Relaxed structures: In0.1875Ga0.8125As0.75Sb0.25/AlAs on GaAs(001)

Each layer is strained to the substrate's lattice, and an alloy is one quasirandom cell.

A superlattice of the two layers (Al24As42Ga19In5Sb6), relaxed in r2SCAN:
96
Lattice="7.9917 0 0 0 7.9917 0 0 0 35.1209" pbc="T T T"
Ga 0.065 7.936 0.64
Ga 7.987 4.059 0.734
Ga 3.917 7.966 0.678
Ga 4 4.041 0.762
As 1.983 4.109 2.148
As 1.975 7.868 2.129
As 6.009 4.117 2.182
Sb 6.004 7.927 2.191
In 1.936 1.985 3.609
Ga 1.992 5.989 3.709
In 6.103 2.116 3.8
Ga 5.995 5.933 3.819
As 0.027 5.977 5.212
As 3.964 5.972 5.21
As 0.094 2.009 5.429
Sb 3.948 1.999 5.425
Ga 0.075 4.051 6.744
Ga 0.06 7.933 6.725
Ga 3.908 4.141 6.821
Ga 3.931 7.828 6.806
As 1.973 4.124 8.24
As 1.977 7.868 8.234
Sb 6.004 4.019 8.344
Sb 6.009 7.966 8.35
In 1.997 2.011 9.742
Ga 1.982 5.985 9.772
Ga 5.987 1.999 9.978
Ga 6.005 5.991 9.982
As 0.057 5.976 11.271
As 3.937 5.981 11.272
As 4.012 2.017 11.406
As 7.967 2.018 11.402
Ga 0.08 7.932 12.698
Ga 3.896 7.947 12.723
Ga 3.984 4.05 12.798
Ga 0.01 4.062 12.783
As 1.985 4.101 14.215
As 6.006 4.143 14.2
As 1.974 7.872 14.206
Sb 5.999 7.895 14.216
In 1.926 1.987 15.691
In 6.096 2.115 15.777
Ga 1.99 5.983 15.779
Ga 5.994 5.927 15.872
As 0.02 5.969 17.276
As 3.971 5.965 17.273
As 0.04 2.006 17.467
Sb 3.983 2.001 17.452
Al 0.025 4.031 18.795
Al 0.002 7.942 18.762
Al 3.972 4.127 18.885
Al 3.999 7.838 18.852
As 6.017 4.035 20.232
As 1.977 7.942 20.233
As 6.019 7.94 20.229
As 1.974 4.037 20.278
Al 1.999 1.984 21.625
Al 5.995 1.992 21.61
Al 1.975 6.001 21.712
Al 6.021 5.988 21.694
As 4.001 1.992 23.044
As 7.989 1.991 23.048
As 4.002 5.993 23.085
As 7.989 5.993 23.132
Al 4 0.005 24.487
Al 7.99 0.015 24.503
Al 0.001 3.974 24.5
Al 3.998 3.984 24.483
As 2.003 0.004 25.909
As 5.991 0.005 25.911
As 2.004 3.987 25.91
As 5.991 3.987 25.911
Al 2.001 1.995 27.33
Al 5.993 1.994 27.329
Al 2 5.993 27.325
Al 5.994 5.995 27.323
As 0 1.994 28.74
As 3.999 1.993 28.74
As 3.999 5.998 28.748
As 7.99 5.999 28.747
Al 4.004 3.988 30.149
Al 0.001 0.007 30.171
Al 3.996 0.009 30.168
Al 7.984 3.99 30.153
As 2.001 3.983 31.546
As 2.001 0.019 31.591
As 5.992 0.019 31.59
As 5.991 3.98 31.581
Al 2.009 5.974 32.949
Al 1.997 2.026 33.013
Al 5.993 2.003 33.04
Al 5.985 5.993 32.969
As 0.01 5.971 34.333
As 3.988 5.979 34.377
As 0.012 2.023 34.452
As 3.98 2.027 34.455
